Relaxed surfaces of Ni12ZnSb3 (P4/mmm)

Miller indices refer to the conventional cell with roughly a = 3.7 Å, c = 14.6 Å. A slab's termination, or an adsorbate's site, needn't be the most stable one. Unless it was free, the lattice is the bulk crystal's, which may come from another functional.

A (114) slab (48 Ni, 12 Sb and 4 Zn atoms), relaxed in RPBE:
64
Lattice="5.3022 0 0 0 18.1686 0 0 0 20.9045" pbc="T T F"
Sb 0 1.352 6.976
Sb 2.651 5.988 6.98
Sb 0 10.606 7.055
Zn 2.651 15.024 7.171
Ni 2.651 1.438 7.286
Ni 1.345 3.674 7.279
Ni 3.957 3.674 7.279
Ni 0 6.006 7.287
Ni 1.302 8.262 7.323
Ni 4.001 8.262 7.323
Ni 2.651 10.581 7.304
Ni 1.313 17.225 7.29
Ni 3.99 17.225 7.29
Ni 1.35 12.85 7.416
Ni 3.952 12.85 7.416
Ni 0 15.041 7.392
Ni 1.313 2.145 9.348
Ni 3.989 2.145 9.348
Sb 0 4.443 9.375
Ni 2.651 4.458 9.361
Ni 1.349 6.714 9.372
Ni 3.953 6.714 9.372
Ni 0 9.019 9.376
Sb 2.651 9.066 9.424
Ni 1.287 11.299 9.396
Ni 4.015 11.299 9.396
Ni 2.651 13.527 9.404
Ni 1.34 15.704 9.351
Ni 3.962 15.704 9.351
Sb 2.651 17.991 9.359
Ni 0 18.078 9.36
Zn 0 13.51 9.46
Zn 2.651 11.995 11.444
Ni 1.302 0.622 11.532
Ni 4 0.622 11.532
Ni 0 2.879 11.543
Sb 2.651 2.894 11.53
Ni 2.651 7.427 11.544
Sb 0 7.514 11.546
Ni 0 11.978 11.501
Ni 1.364 14.207 11.509
Ni 3.938 14.207 11.509
Sb 0 16.44 11.48
Ni 2.651 16.487 11.529
Ni 1.338 5.192 11.557
Ni 3.965 5.192 11.557
Ni 1.311 9.801 11.554
Ni 3.991 9.801 11.554
Ni 2.651 10.464 13.513
Ni 1.301 12.656 13.489
Ni 4.002 12.656 13.489
Ni 2.651 1.331 13.618
Ni 1.306 3.663 13.625
Ni 3.996 3.663 13.625
Ni 0 5.899 13.618
Ni 1.338 8.28 13.615
Ni 3.964 8.28 13.615
Ni 0 14.925 13.6
Ni 1.35 17.243 13.581
Ni 3.953 17.243 13.581
Zn 0 10.481 13.734
Sb 2.651 14.9 13.85
Sb 0 1.349 13.925
Sb 2.651 5.985 13.928

A (114) slab with C added as an adsorbate (1 C, 48 Ni, 12 Sb and 4 Zn atoms), relaxed in RPBE with the first 32 atoms held:
65
Lattice="5.3022 0 0 0 18.1686 0 0 0 20.9045" pbc="T T F"
Sb 0 1.352 5.726
Sb 2.651 5.988 5.73
Sb 0 10.606 5.805
Zn 2.651 15.024 5.921
Ni 2.651 1.438 6.036
Ni 1.345 3.674 6.029
Ni 3.957 3.674 6.029
Ni 0 6.006 6.037
Ni 1.313 17.225 6.04
Ni 3.99 17.225 6.04
Ni 1.302 8.262 6.073
Ni 4.001 8.262 6.073
Ni 2.651 10.581 6.054
Ni 0 15.041 6.142
Ni 1.35 12.85 6.166
Ni 3.952 12.85 6.166
Ni 1.313 2.145 8.098
Ni 3.989 2.145 8.098
Sb 0 4.443 8.125
Ni 2.651 4.458 8.111
Ni 1.349 6.714 8.122
Ni 3.953 6.714 8.122
Ni 0 9.019 8.126
Ni 1.287 11.299 8.146
Ni 4.015 11.299 8.146
Ni 1.34 15.704 8.101
Ni 3.962 15.704 8.101
Sb 2.651 17.991 8.109
Ni 0 18.078 8.11
Sb 2.651 9.066 8.174
Zn 0 13.51 8.21
Ni 2.651 13.527 8.154
Zn 2.651 11.991 10.19
Sb 0 16.444 10.222
Ni 1.301 0.64 10.274
Ni 4.002 0.64 10.274
Ni 0 2.888 10.29
Sb 2.651 2.902 10.269
Ni 1.34 5.195 10.304
Ni 3.962 5.195 10.304
Ni 2.651 7.427 10.293
Sb 0 7.5 10.274
Ni 1.314 9.788 10.299
Ni 3.988 9.788 10.299
Ni 0 11.971 10.279
Ni 1.365 14.199 10.29
Ni 3.937 14.199 10.29
Ni 2.651 16.514 10.271
Ni 2.651 10.356 12.333
Ni 1.322 17.318 12.322
Ni 3.98 17.318 12.322
Ni 2.651 1.361 12.362
Ni 1.309 3.676 12.371
Ni 3.993 3.676 12.371
Ni 0 5.901 12.37
Ni 1.325 8.209 12.367
Ni 3.978 8.209 12.367
Zn 0 10.408 12.44
Ni 1.305 12.681 12.353
Ni 3.997 12.681 12.353
Ni 0 14.958 12.374
Sb 2.651 15.079 12.568
Sb 0 1.407 12.686
Sb 2.651 5.953 12.693
C 2.651 11.876 13.197

A (114) slab with C added as an adsorbate (1 C, 48 Ni, 12 Sb and 4 Zn atoms), relaxed in RPBE with the first 32 atoms held:
65
Lattice="5.3022 0 0 0 18.1686 0 0 0 20.9045" pbc="T T F"
Sb 0 1.352 5.726
Sb 2.651 5.988 5.73
Sb 0 10.606 5.805
Zn 2.651 15.024 5.921
Ni 2.651 1.438 6.036
Ni 1.345 3.674 6.029
Ni 3.957 3.674 6.029
Ni 0 6.006 6.037
Ni 1.313 17.225 6.04
Ni 3.99 17.225 6.04
Ni 1.302 8.262 6.073
Ni 4.001 8.262 6.073
Ni 2.651 10.581 6.054
Ni 0 15.041 6.142
Ni 1.35 12.85 6.166
Ni 3.952 12.85 6.166
Ni 1.313 2.145 8.098
Ni 3.989 2.145 8.098
Sb 0 4.443 8.125
Ni 2.651 4.458 8.111
Ni 1.349 6.714 8.122
Ni 3.953 6.714 8.122
Ni 0 9.019 8.126
Ni 1.287 11.299 8.146
Ni 4.015 11.299 8.146
Ni 1.34 15.704 8.101
Ni 3.962 15.704 8.101
Sb 2.651 17.991 8.109
Ni 0 18.078 8.11
Sb 2.651 9.066 8.174
Zn 0 13.51 8.21
Ni 2.651 13.527 8.154
Ni 0 11.979 10.246
Zn 2.651 12.001 10.19
Sb 0 16.443 10.223
Ni 1.301 0.618 10.282
Ni 4.002 0.618 10.282
Ni 0 2.872 10.281
Sb 2.651 2.882 10.268
Ni 1.337 5.186 10.296
Ni 3.965 5.186 10.296
Ni 2.651 7.426 10.337
Sb 0 7.526 10.315
Ni 1.32 9.793 10.31
Ni 3.983 9.793 10.31
Ni 1.364 14.217 10.252
Ni 3.938 14.217 10.252
Ni 2.651 16.487 10.276
Ni 1.303 12.68 12.235
Ni 3.999 12.68 12.235
Ni 0 14.926 12.341
Ni 1.35 17.231 12.331
Ni 3.952 17.231 12.331
Ni 2.651 1.315 12.364
Ni 1.29 3.617 12.361
Ni 4.012 3.617 12.361
Ni 0 5.903 12.353
Zn 0 10.533 12.449
Ni 2.651 10.501 12.37
Ni 1.364 8.281 12.546
Ni 3.939 8.281 12.546
Sb 2.651 5.863 12.643
Sb 2.651 14.907 12.61
Sb 0 1.308 12.678
C 2.651 9.13 13.47

A (114) slab with C added as an adsorbate (1 C, 48 Ni, 12 Sb and 4 Zn atoms), relaxed in RPBE with the first 32 atoms held:
65
Lattice="5.3022 0 0 0 18.1686 0 0 0 20.9045" pbc="T T F"
Sb 0 1.352 5.726
Sb 2.651 5.988 5.73
Sb 0 10.606 5.805
Zn 2.651 15.024 5.921
Ni 2.651 1.438 6.036
Ni 1.345 3.674 6.029
Ni 3.957 3.674 6.029
Ni 0 6.006 6.037
Ni 1.313 17.225 6.04
Ni 3.99 17.225 6.04
Ni 1.302 8.262 6.073
Ni 4.001 8.262 6.073
Ni 2.651 10.581 6.054
Ni 0 15.041 6.142
Ni 1.35 12.85 6.166
Ni 3.952 12.85 6.166
Ni 1.313 2.145 8.098
Ni 3.989 2.145 8.098
Sb 0 4.443 8.125
Ni 2.651 4.458 8.111
Ni 1.349 6.714 8.122
Ni 3.953 6.714 8.122
Ni 0 9.019 8.126
Ni 1.287 11.299 8.146
Ni 4.015 11.299 8.146
Ni 1.34 15.704 8.101
Ni 3.962 15.704 8.101
Sb 2.651 17.991 8.109
Ni 0 18.078 8.11
Sb 2.651 9.066 8.174
Zn 0 13.51 8.21
Ni 2.651 13.527 8.154
Zn 2.651 12.027 10.207
Sb 0 16.455 10.222
Ni 1.3 0.625 10.283
Ni 4.002 0.625 10.283
Ni 0 2.887 10.289
Sb 2.651 2.884 10.271
Ni 1.357 5.192 10.324
Ni 3.945 5.192 10.324
Sb 0 7.441 10.29
Ni 2.651 7.465 10.32
Ni 1.305 9.789 10.347
Ni 3.997 9.789 10.347
Ni 0 11.98 10.266
Ni 1.361 14.226 10.259
Ni 3.941 14.226 10.259
Ni 2.651 16.491 10.279
C 2.651 9.061 11.534
Ni 1.276 12.724 12.257
Ni 4.026 12.724 12.257
Ni 1.351 17.249 12.333
Ni 3.951 17.249 12.333
Ni 2.651 1.325 12.367
Ni 1.297 3.627 12.377
Ni 4.005 3.627 12.377
Ni 0 5.873 12.398
Ni 2.651 10.65 12.421
Ni 0 14.969 12.352
Ni 1.289 8.187 12.462
Ni 4.013 8.187 12.462
Zn 0 10.545 12.601
Sb 2.651 14.93 12.622
Sb 0 1.325 12.684
Sb 2.651 5.863 12.79

A (114) slab with Cl added as an adsorbate (1 Cl, 48 Ni, 12 Sb and 4 Zn atoms), relaxed in RPBE with the first 32 atoms held:
65
Lattice="5.3022 0 0 0 18.1686 0 0 0 20.9045" pbc="T T F"
Sb 0 1.352 5.726
Sb 2.651 5.988 5.73
Sb 0 10.606 5.805
Zn 2.651 15.024 5.921
Ni 2.651 1.438 6.036
Ni 1.345 3.674 6.029
Ni 3.957 3.674 6.029
Ni 0 6.006 6.037
Ni 1.313 17.225 6.04
Ni 3.99 17.225 6.04
Ni 1.302 8.262 6.073
Ni 4.001 8.262 6.073
Ni 2.651 10.581 6.054
Ni 0 15.041 6.142
Ni 1.35 12.85 6.166
Ni 3.952 12.85 6.166
Ni 1.313 2.145 8.098
Ni 3.989 2.145 8.098
Sb 0 4.443 8.125
Ni 2.651 4.458 8.111
Ni 1.349 6.714 8.122
Ni 3.953 6.714 8.122
Ni 0 9.019 8.126
Ni 1.287 11.299 8.146
Ni 4.015 11.299 8.146
Ni 1.34 15.704 8.101
Ni 3.962 15.704 8.101
Sb 2.651 17.991 8.109
Ni 0 18.078 8.11
Sb 2.651 9.066 8.174
Zn 0 13.51 8.21
Ni 2.651 13.527 8.154
Zn 2.651 11.989 10.242
Sb 0 16.443 10.219
Ni 1.302 0.633 10.275
Ni 4 0.633 10.275
Ni 0 2.881 10.293
Sb 2.651 2.898 10.273
Ni 1.338 5.191 10.302
Ni 3.964 5.191 10.302
Ni 2.651 7.413 10.283
Sb 0 7.51 10.281
Ni 1.325 9.794 10.292
Ni 3.977 9.794 10.292
Ni 0 12 10.289
Ni 1.359 14.19 10.274
Ni 3.943 14.19 10.274
Ni 2.651 16.503 10.267
Ni 1.343 8.25 12.341
Ni 3.959 8.25 12.341
Ni 2.651 10.432 12.325
Ni 1.308 12.696 12.342
Ni 3.994 12.696 12.342
Ni 0 14.952 12.344
Ni 1.332 17.294 12.323
Ni 3.97 17.294 12.323
Ni 2.651 1.352 12.364
Ni 1.307 3.676 12.373
Ni 3.995 3.676 12.373
Ni 0 5.904 12.363
Zn 0 10.451 12.391
Sb 2.651 15.013 12.532
Sb 0 1.389 12.68
Sb 2.651 5.971 12.678
Cl 2.651 11.849 14.125

A (114) slab with H added as an adsorbate (1 H, 48 Ni, 12 Sb and 4 Zn atoms), relaxed in RPBE with the first 32 atoms held:
65
Lattice="5.3022 0 0 0 18.1686 0 0 0 20.9045" pbc="T T F"
Sb 0 1.352 5.726
Sb 2.651 5.988 5.73
Sb 0 10.606 5.805
Zn 2.651 15.024 5.921
Ni 2.651 1.438 6.036
Ni 1.345 3.674 6.029
Ni 3.957 3.674 6.029
Ni 0 6.006 6.037
Ni 1.313 17.225 6.04
Ni 3.99 17.225 6.04
Ni 1.302 8.262 6.073
Ni 4.001 8.262 6.073
Ni 2.651 10.581 6.054
Ni 0 15.041 6.142
Ni 1.35 12.85 6.166
Ni 3.952 12.85 6.166
Ni 1.313 2.145 8.098
Ni 3.989 2.145 8.098
Sb 0 4.443 8.125
Ni 2.651 4.458 8.111
Ni 1.349 6.714 8.122
Ni 3.953 6.714 8.122
Ni 0 9.019 8.126
Ni 1.287 11.299 8.146
Ni 4.015 11.299 8.146
Ni 1.34 15.704 8.101
Ni 3.962 15.704 8.101
Sb 2.651 17.991 8.109
Ni 0 18.078 8.11
Sb 2.651 9.066 8.174
Zn 0 13.51 8.21
Ni 2.651 13.527 8.154
Zn 2.651 11.992 10.202
Sb 0 16.444 10.221
Ni 1.303 0.624 10.282
Ni 3.999 0.624 10.282
Ni 0 2.878 10.29
Sb 2.651 2.894 10.275
Ni 1.339 5.192 10.305
Ni 3.963 5.192 10.305
Ni 2.651 7.424 10.292
Sb 0 7.508 10.287
Ni 1.311 9.796 10.301
Ni 3.992 9.796 10.301
Ni 0 11.988 10.275
Ni 1.361 14.203 10.262
Ni 3.941 14.203 10.262
Ni 2.651 16.492 10.274
Ni 1.341 8.271 12.349
Ni 3.961 8.271 12.349
Ni 2.651 10.455 12.298
Ni 1.327 12.669 12.301
Ni 3.975 12.669 12.301
Ni 0 14.923 12.332
Ni 1.343 17.255 12.328
Ni 3.959 17.255 12.328
Ni 2.651 1.333 12.365
Ni 1.306 3.664 12.372
Ni 3.996 3.664 12.372
Ni 0 5.898 12.366
Zn 0 10.481 12.475
Sb 2.651 14.944 12.576
Sb 0 1.359 12.672
Sb 2.651 5.978 12.675
H 2.651 11.915 13.136

A (114) slab with H added as an adsorbate (1 H, 48 Ni, 12 Sb and 4 Zn atoms), relaxed in RPBE with the first 32 atoms held:
65
Lattice="5.3022 0 0 0 18.1686 0 0 0 20.9045" pbc="T T F"
Sb 0 1.352 5.726
Sb 2.651 5.988 5.73
Sb 0 10.606 5.805
Zn 2.651 15.024 5.921
Ni 2.651 1.438 6.036
Ni 1.345 3.674 6.029
Ni 3.957 3.674 6.029
Ni 0 6.006 6.037
Ni 1.313 17.225 6.04
Ni 3.99 17.225 6.04
Ni 1.302 8.262 6.073
Ni 4.001 8.262 6.073
Ni 2.651 10.581 6.054
Ni 0 15.041 6.142
Ni 1.35 12.85 6.166
Ni 3.952 12.85 6.166
Ni 1.313 2.145 8.098
Ni 3.989 2.145 8.098
Sb 0 4.443 8.125
Ni 2.651 4.458 8.111
Ni 1.349 6.714 8.122
Ni 3.953 6.714 8.122
Ni 0 9.019 8.126
Ni 1.287 11.299 8.146
Ni 4.015 11.299 8.146
Ni 1.34 15.704 8.101
Ni 3.962 15.704 8.101
Sb 2.651 17.991 8.109
Ni 0 18.078 8.11
Sb 2.651 9.066 8.174
Zn 0 13.51 8.21
Ni 2.651 13.527 8.154
Ni 0 11.969 10.247
Zn 2.651 11.989 10.193
Sb 0 16.436 10.229
Ni 1.301 0.622 10.282
Ni 4.001 0.622 10.282
Ni 0 2.881 10.288
Sb 2.651 2.892 10.273
Ni 1.325 5.198 10.314
Ni 3.977 5.198 10.314
Ni 2.651 7.435 10.313
Sb 0 7.516 10.278
Ni 1.314 9.789 10.311
Ni 3.988 9.789 10.311
Ni 1.364 14.203 10.26
Ni 3.938 14.203 10.26
Ni 2.651 16.485 10.278
Ni 1.301 12.643 12.236
Ni 4.001 12.643 12.236
Ni 2.651 10.441 12.262
Ni 0 14.918 12.349
Ni 1.352 17.236 12.33
Ni 3.95 17.236 12.33
Ni 2.651 1.334 12.366
Ni 1.294 3.65 12.371
Ni 4.008 3.65 12.371
Ni 0 5.952 12.44
Ni 1.323 8.247 12.412
Ni 3.979 8.247 12.412
Zn 0 10.474 12.484
Sb 2.651 5.928 12.611
Sb 2.651 14.886 12.598
Sb 0 1.328 12.669
H 0 7.531 13.252

A (114) slab with CO2H added as an adsorbate (1 C, 1 H, 48 Ni, 2 O, 12 Sb and 4 Zn atoms), relaxed in RPBE with the first 32 atoms held:
68
Lattice="5.3022 0 0 0 18.1686 0 0 0 20.9045" pbc="T T F"
Sb 0 1.352 5.726
Sb 2.651 5.988 5.73
Sb 0 10.606 5.805
Zn 2.651 15.024 5.921
Ni 2.651 1.438 6.036
Ni 1.345 3.674 6.029
Ni 3.957 3.674 6.029
Ni 0 6.006 6.037
Ni 1.313 17.225 6.04
Ni 3.99 17.225 6.04
Ni 1.302 8.262 6.073
Ni 4.001 8.262 6.073
Ni 2.651 10.581 6.054
Ni 0 15.041 6.142
Ni 1.35 12.85 6.166
Ni 3.952 12.85 6.166
Ni 1.313 2.145 8.098
Ni 3.989 2.145 8.098
Sb 0 4.443 8.125
Ni 2.651 4.458 8.111
Ni 1.349 6.714 8.122
Ni 3.953 6.714 8.122
Ni 0 9.019 8.126
Ni 1.287 11.299 8.146
Ni 4.015 11.299 8.146
Ni 1.34 15.704 8.101
Ni 3.962 15.704 8.101
Sb 2.651 17.991 8.109
Ni 0 18.078 8.11
Sb 2.651 9.066 8.174
Zn 0 13.51 8.21
Ni 2.651 13.527 8.154
Ni 0.001 11.975 10.234
Zn 2.649 11.993 10.187
Sb 0 16.441 10.226
Ni 1.299 0.618 10.282
Ni 4.001 0.616 10.281
Sb 2.652 2.88 10.266
Ni 5.301 2.873 10.28
Ni 1.343 5.186 10.281
Ni 3.967 5.187 10.288
Sb 5.29 7.525 10.331
Ni 1.311 9.773 10.302
Ni 3.978 9.773 10.325
Ni 1.363 14.213 10.254
Ni 3.936 14.214 10.253
Ni 2.65 16.488 10.278
Ni 2.641 7.449 10.405
Ni 1.299 12.687 12.231
Ni 3.996 12.678 12.225
Ni 0.006 5.831 12.33
Ni 2.629 10.493 12.254
Ni 5.298 14.935 12.35
Ni 1.35 17.233 12.333
Ni 3.95 17.233 12.332
Ni 2.65 1.316 12.365
Ni 1.302 3.604 12.363
Ni 4.004 3.61 12.364
Zn 5.301 10.551 12.404
Ni 1.313 8.299 12.544
Ni 3.921 8.27 12.518
Sb 2.641 5.877 12.601
Sb 2.65 14.908 12.605
Sb 5.3 1.309 12.68
C 0.548 8.35 14.27
O 4.598 8.332 14.451
H 2.231 8.425 15.149
O 1.287 8.385 15.402

A (114) slab with CO2H added as an adsorbate (1 C, 1 H, 48 Ni, 2 O, 12 Sb and 4 Zn atoms), relaxed in RPBE with the first 32 atoms held:
68
Lattice="5.3022 0 0 0 18.1686 0 0 0 20.9045" pbc="T T F"
Sb 0 1.352 5.726
Sb 2.651 5.988 5.73
Sb 0 10.606 5.805
Zn 2.651 15.024 5.921
Ni 2.651 1.438 6.036
Ni 1.345 3.674 6.029
Ni 3.957 3.674 6.029
Ni 0 6.006 6.037
Ni 1.313 17.225 6.04
Ni 3.99 17.225 6.04
Ni 1.302 8.262 6.073
Ni 4.001 8.262 6.073
Ni 2.651 10.581 6.054
Ni 0 15.041 6.142
Ni 1.35 12.85 6.166
Ni 3.952 12.85 6.166
Ni 1.313 2.145 8.098
Ni 3.989 2.145 8.098
Sb 0 4.443 8.125
Ni 2.651 4.458 8.111
Ni 1.349 6.714 8.122
Ni 3.953 6.714 8.122
Ni 0 9.019 8.126
Ni 1.287 11.299 8.146
Ni 4.015 11.299 8.146
Ni 1.34 15.704 8.101
Ni 3.962 15.704 8.101
Sb 2.651 17.991 8.109
Ni 0 18.078 8.11
Sb 2.651 9.066 8.174
Zn 0 13.51 8.21
Ni 2.651 13.527 8.154
Zn 2.645 11.997 10.238
Sb 0.001 16.436 10.222
Ni 1.301 0.63 10.276
Ni 4 0.632 10.272
Ni 0.001 2.881 10.292
Sb 2.652 2.898 10.273
Ni 1.339 5.192 10.302
Ni 3.966 5.192 10.303
Ni 2.652 7.417 10.286
Sb 0.002 7.507 10.278
Ni 1.313 9.801 10.29
Ni 3.978 9.797 10.282
Ni 5.298 11.999 10.288
Ni 1.355 14.174 10.298
Ni 3.943 14.18 10.28
Ni 2.651 16.5 10.263
Ni 3.966 8.247 12.346
Ni 1.345 8.26 12.343
Ni 2.666 10.43 12.27
Ni 1.334 17.295 12.325
Ni 3.97 17.297 12.319
Ni 2.654 1.353 12.363
Ni 1.309 3.677 12.372
Ni 3.995 3.677 12.372
Ni 0.003 5.907 12.365
Zn 5.287 10.432 12.391
Ni 1.26 12.649 12.376
Ni 3.955 12.658 12.41
Ni 5.3 14.954 12.352
Sb 2.659 15.015 12.518
Sb 0.003 1.391 12.676
Sb 2.652 5.976 12.678
C 3.216 12.236 14.105
O 1.957 12.246 14.28
H 4.888 12.085 14.993
O 3.94 12.037 15.232

A (114) slab with CO2H added as an adsorbate (1 C, 1 H, 48 Ni, 2 O, 12 Sb and 4 Zn atoms), relaxed in RPBE with the first 32 atoms held:
68
Lattice="5.3022 0 0 0 18.1686 0 0 0 20.9045" pbc="T T F"
Sb 0 1.352 5.726
Sb 2.651 5.988 5.73
Sb 0 10.606 5.805
Zn 2.651 15.024 5.921
Ni 2.651 1.438 6.036
Ni 1.345 3.674 6.029
Ni 3.957 3.674 6.029
Ni 0 6.006 6.037
Ni 1.313 17.225 6.04
Ni 3.99 17.225 6.04
Ni 1.302 8.262 6.073
Ni 4.001 8.262 6.073
Ni 2.651 10.581 6.054
Ni 0 15.041 6.142
Ni 1.35 12.85 6.166
Ni 3.952 12.85 6.166
Ni 1.313 2.145 8.098
Ni 3.989 2.145 8.098
Sb 0 4.443 8.125
Ni 2.651 4.458 8.111
Ni 1.349 6.714 8.122
Ni 3.953 6.714 8.122
Ni 0 9.019 8.126
Ni 1.287 11.299 8.146
Ni 4.015 11.299 8.146
Ni 1.34 15.704 8.101
Ni 3.962 15.704 8.101
Sb 2.651 17.991 8.109
Ni 0 18.078 8.11
Sb 2.651 9.066 8.174
Zn 0 13.51 8.21
Ni 2.651 13.527 8.154
Ni 0 11.98 10.233
Zn 2.651 12 10.183
Sb 0 16.443 10.225
Ni 1.299 0.617 10.281
Ni 4.003 0.617 10.281
Ni 0 2.873 10.277
Sb 2.651 2.879 10.263
Ni 1.338 5.186 10.28
Ni 3.964 5.186 10.28
Ni 1.318 9.778 10.306
Ni 3.984 9.778 10.306
Ni 1.365 14.219 10.252
Ni 3.937 14.219 10.252
Ni 2.651 16.491 10.278
Sb 0 7.531 10.359
Ni 2.651 7.457 10.404
Ni 2.651 10.52 12.235
Ni 1.298 12.69 12.227
Ni 4.004 12.69 12.227
Ni 0 5.802 12.328
Ni 1.351 17.231 12.334
Ni 3.951 17.231 12.334
Ni 2.651 1.31 12.364
Ni 1.304 3.593 12.363
Ni 3.998 3.592 12.363
Zn 0 10.546 12.393
Ni 0 14.939 12.351
Ni 1.353 8.31 12.508
Ni 3.949 8.31 12.508
Sb 2.651 5.872 12.578
Sb 2.651 14.909 12.607
Sb 0 1.303 12.681
O 1.14 8.325 14.471
O 4.162 8.328 14.472
C 0 8.336 15.029
H 0 8.365 16.137

A (114) slab with CO2H added as an adsorbate (1 C, 1 H, 48 Ni, 2 O, 12 Sb and 4 Zn atoms), relaxed in RPBE with the first 32 atoms held:
68
Lattice="5.3022 0 0 0 18.1686 0 0 0 20.9045" pbc="T T F"
Sb 0 1.352 5.726
Sb 2.651 5.988 5.73
Sb 0 10.606 5.805
Zn 2.651 15.024 5.921
Ni 2.651 1.438 6.036
Ni 1.345 3.674 6.029
Ni 3.957 3.674 6.029
Ni 0 6.006 6.037
Ni 1.313 17.225 6.04
Ni 3.99 17.225 6.04
Ni 1.302 8.262 6.073
Ni 4.001 8.262 6.073
Ni 2.651 10.581 6.054
Ni 0 15.041 6.142
Ni 1.35 12.85 6.166
Ni 3.952 12.85 6.166
Ni 1.313 2.145 8.098
Ni 3.989 2.145 8.098
Sb 0 4.443 8.125
Ni 2.651 4.458 8.111
Ni 1.349 6.714 8.122
Ni 3.953 6.714 8.122
Ni 0 9.019 8.126
Ni 1.287 11.299 8.146
Ni 4.015 11.299 8.146
Ni 1.34 15.704 8.101
Ni 3.962 15.704 8.101
Sb 2.651 17.991 8.109
Ni 0 18.078 8.11
Sb 2.651 9.066 8.174
Zn 0 13.51 8.21
Ni 2.651 13.527 8.154
Ni 1.358 14.21 10.241
Sb 5.295 16.449 10.215
Ni 1.302 0.631 10.275
Ni 3.999 0.633 10.277
Ni 0 2.882 10.292
Sb 2.651 2.899 10.274
Ni 1.337 5.193 10.301
Ni 3.964 5.194 10.301
Ni 2.65 7.419 10.279
Sb 0 7.517 10.276
Ni 1.338 9.814 10.306
Ni 3.966 9.799 10.309
Zn 2.677 11.986 10.259
Ni 5.289 11.99 10.264
Ni 3.939 14.178 10.297
Ni 2.649 16.5 10.273
Ni 1.293 12.727 12.218
Ni 1.333 8.244 12.333
Ni 3.968 8.244 12.336
Ni 0.012 14.989 12.334
Ni 1.339 17.289 12.324
Ni 3.959 17.283 12.325
Ni 2.651 1.352 12.365
Ni 1.307 3.672 12.372
Ni 3.995 3.673 12.372
Ni 0 5.896 12.359
Ni 2.624 10.446 12.398
Zn 0.006 10.462 12.375
Ni 4.04 12.709 12.412
Sb 2.647 14.978 12.544
Sb 5.301 1.379 12.675
Sb 2.651 5.972 12.673
O 2.626 10.642 14.382
O 3.989 12.473 14.411
C 3.303 11.552 14.955
H 3.299 11.535 16.063
